Relaxed structures: amorphous SiO2/HfO2 with an oxide layer of 75% Sc and 25% Dy

Each slab has the added oxide between SiO2 below and HfO2 above. Learned potentials melted, quenched and relaxed it. DFT then relaxed only its middle, for up to 12 steps.

A slab (Dy2Hf24O108Sc6Si24), relaxed in r2SCAN:
164
Lattice="10.5 0 0 0 10.5 0 0 0 29" pbc="T T F"
O 7.79 6.24 5.383
O 4.939 6.402 5.435
O 10.41 6.859 5.373
O 6.233 4.165 5.608
O 9.533 4.225 5.714
O 0.733 9.463 5.745
O 2.525 7.428 5.758
O 2.498 0.951 5.923
Si 6.339 5.727 5.938
O 10.414 1.648 6.03
O 7.831 2.153 6.005
Si 9.263 5.832 5.966
Si 0.988 7.881 6.094
O 5.089 1.95 6.167
Si 1.001 0.464 6.371
Si 9.294 2.764 6.439
Si 6.422 2.822 6.476
Si 3.802 6.824 6.55
Si 3.625 1.691 6.835
O 2.949 3.075 7.322
O 6.349 5.993 7.545
O 4.55 7.909 7.515
O 3.467 5.588 7.583
O 9.305 6.053 7.59
O 0.857 7.606 7.696
O 1.061 4.887 7.933
O 0.977 0.293 7.977
O 7.126 8.416 8.02
O 3.947 0.714 8.068
O 9.174 3.035 8.063
O 6.599 3.22 8.063
Si 2.572 4.368 8.196
Si 0.24 6.236 8.326
Si 5.906 7.375 8.25
O 9.079 9.995 8.709
O 6.504 0.295 8.813
Si 7.905 3.385 9.04
Si 7.565 9.588 9.039
Si 0.035 10.417 9.249
Si 4.98 0.635 9.363
O 2.954 4.117 9.743
O 7.948 4.826 9.794
O 5.605 7.071 9.78
O 0.488 6.603 9.885
O 0.554 9.171 10.127
O 10.339 1.149 10.242
O 7.81 2.281 10.223
O 4.292 9.96 10.248
O 5.243 1.88 10.433
O 7.333 8.923 10.548
Si 1.044 7.842 10.842
Si 6.336 7.721 11.058
Si 2.426 3.732 11.221
O 1.841 2.251 11.282
Si 6.603 2.278 11.316
O 2.594 8.161 11.266
Si 7.697 5.043 11.394
O 1.242 4.767 11.549
Si 3.851 9.178 11.595
Si 0.441 1.503 11.709
O 7.104 6.502 11.782
O 6.698 3.843 11.897
O 5.123 8.224 11.989
O 9.141 5.061 12.108
O 0.357 7.211 12.22
O 3.579 3.854 12.369
Si 0.14 5.538 12.393
O 0.853 0.18 12.524
O 6.806 1.261 12.554
O 9.929 2.362 12.617
O 3.743 10.157 12.91
Sc 5.545 0.484 13.922
Si 3.557 3.266 13.888
O 0.465 5.44 13.955
Sc 1.84 0.307 14.167
O 2.189 2.481 14.238
O 4.93 2.462 14.249
O 9.178 8.456 14.436
O 5.733 9.061 14.426
Dy 9.01 1.852 14.452
Sc 0.357 7.569 14.477
O 1.917 8.791 14.525
O 3.652 4.444 15.041
Sc 3.845 8.707 15.002
Sc 7.498 8.716 15.236
O 7.363 0.384 15.375
O 0.172 0.618 15.354
Dy 1.364 4.31 15.602
O 3.734 0.209 15.669
O 7.336 2.936 15.809
Sc 5.551 3.797 15.772
O 10.17 3.003 16.107
O 0.57 6.51 16.227
O 7.112 7.026 16.223
O 3.805 7.206 16.224
Hf 7.068 1.404 17.118
Hf 0.329 1.419 17.158
O 2.171 2.43 17.334
O 5.182 2.455 17.252
Hf 3.672 0.942 17.547
O 5.475 5.002 17.581
O 1.84 10.419 17.643
O 8.935 0.56 17.724
O 2.022 4.993 17.719
O 5.619 10.457 17.656
Hf 3.728 6.304 17.884
O 8.969 5.553 18.023
Hf 7.067 6.471 18.021
Hf 0.394 6.456 18.12
O 2.246 7.406 18.742
O 5.211 7.399 18.734
O 10.375 8.315 18.656
O 7.363 2.765 18.771
O 7.567 8.281 18.767
O 0.087 2.744 18.929
Hf 2.034 3.583 19.186
Hf 5.425 3.653 19.195
Hf 1.766 9.266 19.236
Hf 8.969 9.69 19.231
Hf 8.972 3.958 19.269
Hf 5.676 9.262 19.253
O 3.757 2.427 19.362
O 3.72 10.095 19.495
O 3.774 4.987 19.685
O 0.247 0.027 19.821
O 7.191 0.038 19.828
O 0.315 5.135 19.774
O 7.107 5.103 19.769
O 1.976 3.944 21.379
O 5.474 3.943 21.379
O 8.975 3.944 21.381
O 1.973 9.194 21.381
O 5.475 9.194 21.383
O 8.975 9.194 21.383
O 1.976 1.219 21.575
O 5.477 1.218 21.575
O 8.974 1.218 21.58
O 1.978 6.469 21.573
O 5.474 6.469 21.576
O 8.976 6.467 21.579
Hf 0.225 0.104 21.867
Hf 3.725 0.106 21.864
Hf 7.225 0.105 21.869
Hf 0.226 5.355 21.864
Hf 3.726 5.355 21.864
Hf 7.224 5.356 21.864
Hf 1.976 2.691 22.962
Hf 5.476 2.69 22.963
Hf 8.975 2.69 22.964
Hf 1.977 7.939 22.963
Hf 5.475 7.94 22.965
Hf 8.976 7.94 22.965
O 0.226 3.981 23.334
O 3.725 3.983 23.336
O 7.221 3.982 23.335
O 0.225 9.23 23.337
O 3.721 9.233 23.334
O 7.225 9.232 23.34
O 0.226 1.542 23.39
O 3.727 1.543 23.389
O 7.224 1.542 23.394
O 0.228 6.79 23.389
O 3.726 6.792 23.392
O 7.224 6.793 23.389

A slab (Dy2Hf24O108Sc6Si24), relaxed in r2SCAN:
164
Lattice="10.5 0 0 0 10.5 0 0 0 29" pbc="T T F"
O 8.519 3.264 5.45
O 7.074 5.351 5.379
O 4.987 6.878 5.539
O 9.658 9.838 5.57
O 0.181 1.954 5.718
O 0.359 4.674 5.731
O 10.15 7.222 5.742
O 5.812 2.971 5.817
O 2.232 6.563 5.809
O 7.643 7.976 5.819
O 3.707 4.437 5.854
Si 7.146 3.866 6.047
Si 6.57 6.749 6.029
Si 9.993 3.36 6.141
Si 3.713 6.039 6.202
Si 9.18 8.419 6.246
Si 0.732 6.16 6.31
Si 0.029 0.477 6.37
O 3.584 1.677 6.462
Si 4.358 3.107 6.551
O 1.559 10.446 6.578
Si 2.772 0.63 7.42
O 6.54 6.491 7.618
O 7.267 3.893 7.672
O 9.779 0.637 7.814
O 9.819 3.483 7.753
O 3.912 6.239 7.806
O 0.684 6.24 7.94
O 9.44 8.628 7.865
O 3.672 9.899 8.022
O 4.418 3.445 8.121
O 2.139 1.494 8.649
Si 8.556 4.02 8.627
Si 5.299 6.483 8.63
O 8.817 5.601 8.95
Si 9.726 9.904 8.891
Si 10.32 6.117 9.319
O 5.072 7.996 9.26
Si 4.406 9.471 9.399
Si 4.558 3.857 9.662
O 5.375 5.289 9.736
O 0.669 9.953 9.661
O 5.562 0.044 9.834
O 8.31 2.911 9.783
O 8.625 0.02 9.889
Si 1.901 0.476 10.02
O 0.649 4.975 10.088
O 3.094 3.978 10.309
O 10.03 7.339 10.385
O 3.116 9.81 10.39
O 5.275 2.663 10.481
Si 8.605 1.527 10.613
Si 5.71 1.214 10.999
Si 1.971 4.877 11.006
O 2.574 6.419 11.179
O 2.004 1.212 11.443
O 9.92 1.763 11.442
O 7.253 1.251 11.498
Si 9.362 7.533 11.893
O 4.749 8.208 11.935
O 8.011 8.362 11.918
O 5.041 0.53 12.292
Si 3.674 7.054 12.274
O 1.412 4.379 12.442
Sc 6.375 9.296 12.477
O 9.308 6.033 12.609
Sc 0.705 2.144 12.854
O 4.257 5.674 12.922
O 10.48 8.223 12.875
Dy 3.182 10.055 12.87
O 2.608 7.855 13.228
Sc 1.121 6.348 13.368
O 1.427 0.36 13.825
O 9.534 1.225 14.053
Sc 10.162 9.832 14.137
O 8.572 3.985 14.207
Si 8.897 5.549 14.177
O 6.153 9.263 14.37
Si 4.026 5.557 14.553
O 1.192 2.736 14.848
O 2.378 5.571 14.762
O 7.781 6.517 14.778
O 10.4 5.712 14.873
O 4.646 6.968 15.037
O 3.785 0.468 15.067
O 4.536 4.264 15.315
O 6.977 1.746 15.447
Hf 8.745 2.402 15.413
O 8.802 9.265 15.596
Hf 6.357 7.586 15.708
Sc 5.735 0.3 15.825
Hf 2.069 1.028 15.79
Hf 1.167 4.371 16.017
O 0.645 9.965 16.055
O 9.86 3.76 16.804
Si 9.66 9.918 16.774
O 6.083 9.134 16.977
O 9.373 1.03 17.083
O 2.371 2.747 17.073
O 5.899 6.341 17.262
Dy 4.299 4.183 17.435
O 2.287 5.271 17.489
O 2.494 0.332 17.763
O 5.893 1.019 17.884
O 9.629 6.234 17.92
O 9.536 9.362 18.286
O 3.428 7.861 18.422
O 6.204 4.063 18.489
Hf 9.609 4.319 18.775
Sc 6.141 9.613 18.872
Hf 2.289 1.932 19.034
O 0.404 2.67 19.108
O 8.303 2.712 19.143
Hf 6.236 6.072 19.129
Hf 9.496 1.061 19.19
O 4.113 2.673 19.241
Hf 2.36 6.341 19.163
O 7.329 7.892 19.225
Hf 2.497 9.369 19.159
Hf 6.218 2.261 19.316
Hf 9.394 7.5 19.301
O 1.007 7.93 19.45
O 4.242 5.536 19.651
O 0.908 0.243 19.762
O 7.668 0.252 19.758
O 0.694 5.234 19.787
O 8.06 5.396 19.774
O 4.269 10.176 19.781
O 2.533 1.413 21.36
O 6.038 1.409 21.36
O 9.536 1.412 21.363
O 2.532 6.663 21.362
O 6.037 6.66 21.357
O 9.538 6.661 21.357
O 2.536 4.134 21.557
O 6.036 4.132 21.55
O 9.537 4.133 21.559
O 2.535 9.385 21.559
O 6.037 9.381 21.553
O 9.535 9.384 21.554
Hf 0.784 -0.001 21.846
Hf 7.786 -0.001 21.844
Hf 0.787 5.249 21.846
Hf 4.286 5.248 21.841
Hf 7.787 5.247 21.84
Hf 4.287 10.497 21.843
Hf 2.536 2.661 22.946
Hf 6.036 2.662 22.943
Hf 9.535 2.661 22.95
Hf 2.535 7.912 22.947
Hf 6.037 7.91 22.943
Hf 9.535 7.91 22.943
O 0.786 1.367 23.321
O 4.285 1.365 23.315
O 7.786 1.366 23.32
O 0.784 6.616 23.32
O 4.288 6.614 23.316
O 7.787 6.616 23.313
O 0.786 3.809 23.373
O 4.287 3.807 23.368
O 7.782 3.809 23.37
O 0.783 9.059 23.371
O 4.287 9.056 23.37
O 7.785 9.058 23.37

A slab (Dy2Hf24O108Sc6Si24), relaxed in r2SCAN:
164
Lattice="10.5 0 0 0 10.5 0 0 0 29" pbc="T T F"
O 1.726 0.815 5.443
O 8.563 4.352 5.497
O 4.494 1.259 5.642
O 8.873 7.211 5.576
O 9.904 9.843 5.564
O 7.326 1.817 5.767
O 9.898 2.016 5.801
O 2.766 3.223 5.824
O 5.592 3.574 6.048
Si 0.227 0.651 6.105
Si 2.967 1.622 6.135
O 6.58 5.995 6.105
Si 8.563 2.838 6.182
Si 8.208 5.837 6.153
Si 5.797 2.002 6.31
O 1.761 5.754 6.329
Si 9.53 8.482 6.392
Si 2.728 4.519 6.778
Si 5.654 4.928 6.914
O 0.451 7.987 6.946
O 4.114 5.325 7.039
Si 1.43 6.865 7.48
O 8.553 8.902 7.605
O 0.432 0.506 7.721
O 2.876 1.287 7.729
O 8.64 5.703 7.724
O 8.455 3.114 7.796
O 5.712 1.647 7.881
O 2.737 7.598 8.11
O 2.188 3.916 8.193
O 6.353 4.644 8.36
Si 7.969 4.474 8.57
Si 1.719 0.686 8.704
O 0.811 6.047 8.732
O 6.681 10.021 9.023
Si 8.082 9.222 9.103
Si 5.972 0.957 9.315
Si 1.669 4.882 9.423
O 2.302 9.876 9.357
Si 3.609 7.1 9.474
O 9.238 10.188 9.787
O 0.918 1.373 9.933
O 5.058 6.396 9.906
O 4.585 0.569 10.055
O 8.226 4.232 10.132
O 2.762 5.854 10.111
O 7.989 7.948 10.103
O 6.776 1.969 10.282
O 3.981 8.441 10.308
Si 3.497 9.946 10.438
O 0.968 3.99 10.531
Si 10.097 0.729 10.658
O 9.218 1.969 11.129
Si 7.893 2.892 11.055
Si 5.121 6.269 11.554
Si 7.928 7.778 11.738
O 2.928 10.316 11.885
O 0.227 0.054 12.054
Si 1.282 3.661 12.089
O 6.427 7.139 12.05
O 5.378 4.804 12.198
O 1.748 2.149 12.346
O 8.759 6.507 12.351
O 3.861 6.872 12.394
O 7.567 3.388 12.529
O 2.558 4.566 12.522
O 8.308 9.106 12.528
Si 1.724 0.568 12.632
O 10.475 4.045 12.937
Sc 7.227 5.273 13.132
Si 2.652 6.095 13.121
O 1.296 6.9 13.061
Sc 10.161 6.139 13.8
Sc 9.368 10.067 13.945
O 1.743 0.173 14.157
Sc 4.672 3.951 14.178
O 8.805 1.416 14.33
Sc 9.672 3.226 14.587
O 3.239 2.764 14.732
O 8.475 4.896 14.718
O 3.1 5.651 14.659
O 5.829 5.695 14.699
O 0.506 4.926 15.284
Sc 7.097 1.022 15.42
O 6.129 2.945 15.352
O 9.804 7.269 15.43
O 4.608 8.402 15.412
O 7.897 9.593 15.376
O 5.12 0.585 15.747
O 0.683 2.388 15.753
O 10.439 9.879 15.785
Hf 2.192 3.89 15.968
Hf 1.46 0.584 16.101
Hf 4.332 6.571 16.11
Dy 6.891 4.858 16.397
Si 4.709 9.655 16.395
O 4.264 4.372 16.463
Hf 9.058 8.74 16.736
Hf 10.021 5.789 16.875
O 3.188 10.066 16.928
Hf 4.973 2.41 17.125
O 7.032 1.308 17.333
O 8.825 4.185 17.308
O 2.885 6.978 17.361
O 2.752 2.554 17.538
O 8.153 6.907 17.468
O 1.114 4.793 17.717
O 5.625 6.351 17.669
O 5.648 9.248 17.678
O 1.117 0.185 18.113
O 0.127 7.342 18.101
O 6.274 3.558 18.152
O 8.744 10.002 18.252
O 4.802 0.999 18.757
Hf 2.982 0.031 18.936
Hf 6.705 0.025 18.916
Hf 8.101 3.398 19.016
Hf 1.841 6.929 18.966
O 10.152 2.716 19.111
Hf 6.885 6.909 19.063
Hf 1.534 3.408 19.174
Dy 10.079 0.559 19.579
O 2.578 8.7 19.715
O 7.877 1.533 19.831
O 2.38 5.154 19.824
O 7.811 5.252 19.762
O 7.288 8.696 19.793
O 2.26 1.645 19.881
O 1.062 3.437 21.421
O 6.311 3.437 21.427
O 1.06 6.939 21.422
O 6.309 6.94 21.427
O 1.059 10.437 21.422
O 6.308 10.438 21.428
O 3.59 3.438 21.62
O 8.839 3.439 21.624
O 3.588 6.938 21.621
O 8.837 6.941 21.625
O 3.587 10.439 21.621
O 8.836 10.439 21.624
Hf 2.476 1.689 21.905
Hf 7.725 1.689 21.913
Hf 2.477 5.187 21.905
Hf 7.727 5.189 21.911
Hf 2.475 8.688 21.905
Hf 7.723 8.69 21.914
Hf 5.062 3.437 23.011
Hf 10.314 3.438 23.009
Hf 5.06 6.937 23.011
Hf 10.313 6.939 23.008
Hf 5.059 10.438 23.012
Hf 10.312 10.438 23.008
O 1.107 1.689 23.376
O 3.915 1.689 23.434
O 6.356 1.688 23.384
O 9.167 1.689 23.437
O 1.108 5.186 23.376
O 3.916 5.188 23.435
O 6.357 5.188 23.381
O 9.168 5.191 23.436
O 1.107 8.689 23.379
O 3.915 8.688 23.433
O 6.355 8.688 23.386
O 9.168 8.69 23.437

A slab (Dy2Hf24O108Sc6Si24), relaxed in r2SCAN:
164
Lattice="10.5 0 0 0 10.5 0 0 0 29" pbc="T T F"
O 0.976 9.902 5.448
O 9.453 1.031 5.456
O 2.692 1.472 5.468
O 3.424 9.337 5.641
O 3.265 4.152 5.691
O 4.354 6.725 5.714
O 9.105 8.671 5.655
O 8.498 3.562 5.838
Si 9.963 10.041 5.968
O 0.69 3.065 6.086
O 5.934 4.643 6.126
Si 2.359 10.477 6.063
Si 2.338 2.895 6.219
O 8.193 6.123 6.181
Si 9.647 2.476 6.251
Si 4.397 5.188 6.329
Si 4.208 8.184 6.461
Si 7.524 4.675 6.566
O 5.645 8.907 6.74
Si 8.807 7.499 6.788
O 9.979 10.101 7.59
O 2.252 0.192 7.695
O 10.143 7.243 7.651
O 9.347 2.107 7.814
O 2.799 2.696 7.775
O 3.351 7.867 7.814
O 7.481 0.161 7.941
O 3.961 5.355 7.897
O 7.769 8.031 7.895
Si 6.704 9.219 7.925
O 7.533 4.379 8.152
Si 9.003 0.622 8.371
Si 2.952 1.328 8.64
Si 3.072 6.487 8.65
O 1.5 6.109 8.783
O 4.458 0.77 8.903
Si 0.244 7.048 9.137
O 5.972 9.128 9.359
Si 7.333 4.039 9.68
O 9.598 0.761 9.9
O 1.832 1.367 9.856
O 6.383 2.805 9.957
O 9.616 6.349 10.035
Si 4.952 10.18 9.988
O 0.767 8.239 10.125
O 3.516 6.388 10.19
O 7.025 5.504 10.391
O 8.783 3.904 10.462
O 3.751 9.397 10.668
Si 0.482 1.119 10.77
O 3.967 2.816 10.919
Si 8.599 5.477 10.882
O 5.743 0.608 11.102
Si 5.43 2.257 11.149
Dy 3.107 4.715 11.452
Si 0.853 8.702 11.698
O 0.692 10.298 11.7
O 0.413 2.405 11.789
Si 3.647 9.253 12.294
O 8.651 5.852 12.423
O 2.269 8.381 12.484
O 4.874 5.007 12.615
O 10.277 7.891 12.598
O 5.974 2.576 12.658
O 3.644 0.257 12.858
O 4.979 8.525 12.895
O 8.526 0.628 13.082
O 1.754 4.26 13.203
Dy 6.64 10.326 13.197
Si 0.693 3.031 13.309
Si 9.022 7.162 13.292
O 7.773 8.206 13.459
Si 5.408 3.808 13.598
Sc 5.641 6.723 13.742
O 9.798 3.447 14.106
O 1.232 1.824 14.275
O 6.633 4.63 14.292
Sc 3.216 1.081 14.558
O 4.178 3.332 14.56
O 3.862 6.506 14.601
Sc 9.486 1.001 14.668
O 9.1 6.494 14.79
O 5.398 0.938 14.953
O 7.705 2.371 15.338
Hf 8.398 4.365 15.308
O 2.622 9.903 15.28
Sc 2.963 4.877 15.418
O 10.098 9.72 15.444
O 7.548 10.257 15.41
O 6.474 7.055 15.463
Hf 2.795 7.985 15.575
O 1.521 6.391 15.658
Hf 8.112 8.27 15.739
Si 6.743 1.116 15.811
O 9.681 1.39 17.007
O 9.782 4.59 16.962
O 4.145 7.91 16.976
O 7.223 4.679 17.093
O 4.45 4.87 17.056
O 9.565 7.851 17.12
O 1.86 4.395 17.19
Hf 0.436 10.072 17.222
O 1.759 1.244 17.284
O 1.629 8.308 17.342
O 6.601 1.359 17.397
O 7.064 8.301 17.431
Hf 0.49 6.386 17.462
Sc 5.704 6.633 17.473
Hf 0.456 2.89 17.715
Sc 5.772 3.269 17.672
O 4.142 2.838 18.7
O 4.185 10.023 18.727
O 9.515 9.968 18.655
Hf 8.213 1.108 18.811
Hf 3.178 4.761 18.793
Hf 3.181 8.306 18.81
Hf 3.043 1.082 18.908
Hf 8.369 4.734 18.854
Hf 8.362 8.188 18.899
O 9.447 2.938 19.043
O 9.568 6.335 19.041
O 1.713 6.33 19.105
O 4.256 6.503 19.069
O 7.003 6.397 19.235
O 1.656 2.959 19.334
O 6.926 3.08 19.284
O 1.683 9.977 19.298
O 7.164 9.989 19.403
O 2.879 1.208 20.948
O 8.13 1.208 20.949
O 2.879 4.702 20.945
O 2.877 8.207 20.943
O 8.127 8.206 20.948
O 8.128 4.704 20.95
O 0.351 1.211 21.144
O 5.601 1.203 21.137
O 0.349 4.706 21.141
O 5.601 4.7 21.142
O 0.349 8.207 21.143
O 5.599 8.202 21.14
Hf 1.469 2.959 21.432
Hf 6.719 2.952 21.43
Hf 1.464 6.456 21.427
Hf 6.715 6.452 21.431
Hf 1.465 9.958 21.43
Hf 6.716 9.954 21.43
Hf 4.133 1.202 22.531
Hf 9.382 1.207 22.535
Hf 4.13 4.7 22.531
Hf 9.381 4.705 22.534
Hf 4.128 8.201 22.528
Hf 9.378 8.205 22.533
O 2.838 2.956 22.907
O 8.087 2.956 22.907
O 2.834 6.457 22.898
O 8.083 6.459 22.906
O 2.835 9.953 22.902
O 8.085 9.956 22.905
O 5.28 2.949 22.956
O 0.03 2.958 22.96
O 0.026 6.455 22.956
O 5.275 6.45 22.955
O 0.027 9.957 22.955
O 5.277 9.952 22.952

A slab (Dy2Hf24O108Sc6Si24), relaxed in r2SCAN:
164
Lattice="10.5 0 0 0 10.5 0 0 0 29" pbc="T T F"
O 9.097 1.572 5.272
O 8.231 4.339 5.361
O 7.171 6.848 5.363
O 8.261 9.441 5.418
O 0.413 10.182 5.662
Si 9.341 0.075 5.924
O 5.529 4.785 6.033
Si 7.1 5.345 6.043
O 3.192 10.084 6.013
Si 8.939 3.014 6.064
Si 7.196 8.347 6.05
O 5.653 8.899 6.068
O 5.599 0.946 6.247
O 2.897 3.779 6.486
O 10.487 3.394 6.575
Si 4.717 10.113 6.633
Si 1.708 10.411 6.645
O 1.726 1.472 7.084
O 7.702 2.66 7.088
Si 1.526 3.075 7.149
Si 4.393 4.19 7.091
Si 6.295 1.896 7.385
O 9.164 0.213 7.541
O 7.541 5.536 7.603
O 7.702 8.119 7.58
O 5.116 2.912 7.787
O 1.435 9.415 7.902
O 4.487 10.1 8.242
O 4.138 5.215 8.324
Si 7.386 6.855 8.546
O 6.744 0.899 8.576
O 1.603 3.578 8.682
Si 8.28 0.438 8.862
O 5.848 6.997 9.045
O 8.976 1.856 9.306
Si 4.829 5.899 9.597
Si 1.582 9.377 9.552
O 8.14 6.382 9.903
O 1.231 7.806 9.891
Si 4.426 10.326 9.87
O 8.262 9.832 10.004
O 4.068 1.396 10.23
O 3.096 9.437 10.16
Si 1.385 3.795 10.253
O 0.688 10.424 10.357
O 1.062 5.351 10.484
O 3.575 6.365 10.515
O 5.829 5.047 10.609
Si 9.09 2.491 10.746
Si 1.955 6.672 10.722
O 8.206 3.836 10.808
O 5.629 9.899 10.84
O 0.199 2.888 10.911
Si 7.467 5.245 10.866
O 2.752 3.542 11.113
Si 3.527 2.114 11.584
Sc 7.369 10.108 11.738
O 8.815 1.372 11.867
Sc 0.48 0.812 12.111
O 2.057 6.896 12.329
O 2.45 1.228 12.366
O 7.674 5.761 12.37
O 4.69 2.831 12.485
Dy 3.991 5.043 13.009
O 7.204 8.383 13.057
O 10.287 9.765 13.301
O 5.357 6.637 13.439
Si 6.967 6.792 13.394
O 6.31 0.416 13.567
O 0.332 2.613 13.699
Si 1.377 6.792 13.804
O 10.437 6.179 13.861
Sc 5.938 2.341 14.101
O 7.494 3.341 14.276
Sc 5.939 9.271 14.43
Dy 9.32 4.317 14.508
O 2.564 5.976 14.589
O 1.62 8.278 14.568
Si 0.48 9.512 14.701
O 4.512 3.946 14.81
O 7.684 6.395 14.791
Si 0.955 2.018 15.036
O 1.208 0.405 15.129
O 2.357 2.637 15.586
Si 3.842 3.095 15.973
Sc 3.218 7.368 15.989
O 4.505 8.947 15.972
O 7.121 9.017 16.037
O 10.165 8.959 16.032
Sc 8.495 7.514 16.144
O 4.97 1.884 16.151
O 10.332 2.486 16.16
O 9.6 5.414 16.455
O 4.566 6.124 16.499
O 3.828 3.599 17.554
Hf 5.741 9.142 17.588
O 1.751 7.241 17.679
O 6.97 7.213 17.826
O 9.484 0.346 17.934
O 1.509 0.437 17.938
O 6.778 0.497 17.893
Hf 0.194 2.038 18.046
Hf 0.177 5.732 17.993
O 9.577 7.532 18.026
O 1.134 3.921 18.063
O 6.463 3.905 18.05
Hf 5.446 5.754 18.124
Hf 0.164 9.268 18.132
Hf 5.384 1.992 18.199
O 4.373 0.074 18.412
O 4.492 7.802 18.623
O 9.133 2.426 19.244
Hf 8.069 0.393 19.417
Hf 2.688 3.865 19.381
O 9.183 5.446 19.354
Hf 2.781 0.501 19.48
Hf 7.839 3.939 19.521
O 3.936 5.469 19.469
Hf 2.802 7.244 19.468
Hf 8.127 7.434 19.506
O 3.938 2.234 19.656
O 1.732 9.094 19.794
O 6.804 9.123 19.795
O 9.357 9.2 19.764
O 1.418 2.117 19.906
O 1.45 5.695 19.925
O 6.696 2.092 19.951
O 6.719 5.74 19.986
O 2.628 0.392 21.578
O 7.88 0.4 21.585
O 2.631 3.896 21.58
O 7.881 3.89 21.585
O 2.63 7.394 21.584
O 7.88 7.394 21.584
O 0.101 0.394 21.774
O 5.352 0.396 21.774
O 0.103 3.896 21.776
O 5.353 3.893 21.778
O 0.101 7.395 21.777
O 5.354 7.394 21.779
Hf 1.217 2.145 22.06
Hf 6.47 2.144 22.07
Hf 1.218 5.645 22.066
Hf 6.467 5.643 22.068
Hf 1.218 9.145 22.064
Hf 6.467 9.146 22.066
Hf 3.881 0.393 23.164
Hf 9.133 0.394 23.169
Hf 3.88 3.892 23.166
Hf 9.133 3.893 23.169
Hf 3.882 7.393 23.167
Hf 9.132 7.394 23.168
O 2.587 2.145 23.534
O 7.838 2.147 23.548
O 2.587 5.645 23.541
O 7.838 5.645 23.541
O 2.587 9.148 23.539
O 7.837 9.148 23.539
O 5.028 2.142 23.592
O 10.281 2.143 23.589
O 5.028 5.643 23.592
O 10.279 5.644 23.592
O 5.028 9.144 23.59
O 10.279 9.144 23.592

A slab (Dy2Hf24O108Sc6Si24), relaxed in r2SCAN:
164
Lattice="10.5 0 0 0 10.5 0 0 0 29" pbc="T T F"
O 8.393 4.509 5.221
O 8.244 7.063 5.211
O 7.973 9.884 5.296
O 0.347 5.81 5.432
O 7.394 2.097 5.563
O 5.726 4.216 5.696
O 3.001 4.612 5.725
Si 9.213 5.822 5.747
O 9.852 1.128 5.899
Si 7.237 3.66 6
Si 8.248 0.815 6.072
O 0.649 3.451 6.143
Si 8.273 8.459 6.053
Si 1.443 4.853 6.236
O 4.195 2.248 6.332
Si 4.308 3.884 6.42
O 9.821 8.393 6.489
Si 0.405 1.994 6.78
O 1.873 1.411 7.03
O 1.326 9.439 7.299
Si 3.43 1.327 7.42
O 9.158 5.789 7.374
O 7.431 8.527 7.468
O 3.8 10.243 7.524
O 7.784 0.582 7.626
O 7.485 3.846 7.613
O 1.698 5.361 7.766
Si 0.031 8.687 7.892
O 4.382 4.26 8.023
O 3.086 7.684 8.087
Si 2.68 9.255 8.147
O 10.147 2.132 8.175
Si 8.338 4.94 8.471
Si 7.905 9.722 8.507
Si 1.965 6.646 8.705
O 0.535 7.417 8.762
O 9.495 9.501 8.836
O 3.798 1.893 8.892
Si 4.489 3.295 9.345
O 7.286 5.881 9.284
O 9.311 4.207 9.497
Si 10.328 2.964 9.565
O 1.326 3.522 9.75
O 2.332 9.635 9.674
O 7.066 9.712 9.836
O 5.927 3.049 10.062
O 2.013 6.04 10.238
O 3.712 4.095 10.504
Si 2.176 4.465 10.759
O 10.019 2.173 10.931
Si 7.346 6.212 10.884
O 8.891 6.259 11.231
O 6.582 7.625 11.346
Si 7.357 9.117 11.318
Si 2.549 9.584 11.289
Si 6.317 3.464 11.599
Sc 10.29 7.521 11.616
O 6.483 5.098 11.685
O 3.254 8.22 11.738
O 8.882 8.901 11.698
O 3.271 0.393 11.833
O 0.942 9.533 11.892
O 7.724 2.778 11.973
O 6.58 10.202 12.215
Si 9.206 2.342 12.335
O 1.854 4.215 12.312
O 5.266 3.085 12.736
O 9.314 0.827 12.925
Si 0.158 10.413 13.099
Dy 4.686 7.653 13.219
O 0.069 6.59 13.278
O 1.29 1.076 13.414
O 9.867 3.407 13.427
Sc 3.426 0.743 13.738
Si 6.32 10.096 13.812
Hf 1.428 3.068 13.919
O 4.734 9.755 13.968
O 6.926 8.647 14.212
O 10.377 9.336 14.278
Sc 4.899 3.907 14.443
O 3.309 2.647 14.514
O 6.601 0.98 14.568
O 2.989 7.639 14.642
Hf 10.012 5.425 14.668
O 5.089 5.929 14.71
O 8.159 5.982 15.152
O 1.211 4.447 15.337
Sc 1.436 8.522 15.45
Dy 8.549 8.147 15.502
O 2.55 10.415 15.478
O 0.707 1.993 15.84
O 6.357 3.511 15.776
O 0.071 6.98 15.865
Sc 3.811 6.812 16.25
Hf 6.815 1.682 16.444
Sc 6.612 5.514 16.441
Si 1.578 0.742 16.457
O 7.664 10.201 16.593
O 0.484 10.097 16.829
O 9.936 4.689 17.214
O 4.645 5.175 17.156
O 6.991 7.57 17.172
O 2.137 7.532 17.267
Hf 0.961 3.372 17.394
O 4.454 8.327 17.417
O 5.309 0.827 17.468
O 2.377 1.665 17.603
O 8.228 2.191 17.773
O 9.574 8.098 17.846
Hf 0.491 6.503 17.943
Hf 6.065 9.396 17.862
Hf 9.259 10.121 17.951
O 2.062 4.865 18.12
O 7.385 5.257 18.288
Hf 8.774 3.9 18.856
Hf 3.82 0.946 19.029
Hf 3.885 4.742 18.969
Hf 8.029 7.186 19.019
Hf 3.125 8.2 19.126
O 7.663 9.349 19.067
O 2.465 10.025 19.073
O 0.097 3.022 19.167
O 10.312 0.197 19.378
O 4.533 2.87 19.384
O 9.629 5.935 19.467
O 4.455 6.525 19.52
O 4.962 9.797 19.622
O 1.401 7.154 19.686
O 6.855 7.132 20.591
O 9.166 8.156 20.748
O 8.562 3.981 20.874
O 3.499 4.601 21.082
O 3.517 1.222 21.242
O 6.13 1.22 21.191
O 8.837 1.324 21.22
O 6.027 4.667 21.201
O 3.567 8.071 21.206
Hf 9.924 10.132 21.156
O 0.745 4.694 21.425
Hf 0.076 6.691 21.407
Hf 5.007 2.948 21.578
Hf 5.113 6.481 21.608
O 0.817 1.035 21.749
Hf 10.175 2.892 21.684
Hf 4.914 10.161 21.92
O 0.839 8.639 21.955
Hf 7.688 7.903 22.279
O 5.712 8.43 22.409
Hf 7.599 4.595 22.603
O 8.992 6.327 22.615
Hf 2.293 4.697 22.727
O 8.427 9.802 22.718
Hf 7.467 1.281 22.756
Hf 2.392 1.418 22.888
Hf 2.533 8.044 22.864
O 3.64 3.018 23.118
O 6.361 3.034 23.086
O 3.718 6.309 23.127
O 6.562 6.269 23.105
O 8.836 2.951 23.237
O 1.264 6.453 23.169
O 1.162 3.027 23.29
O 3.094 9.999 23.313
O 5.851 0.338 23.495
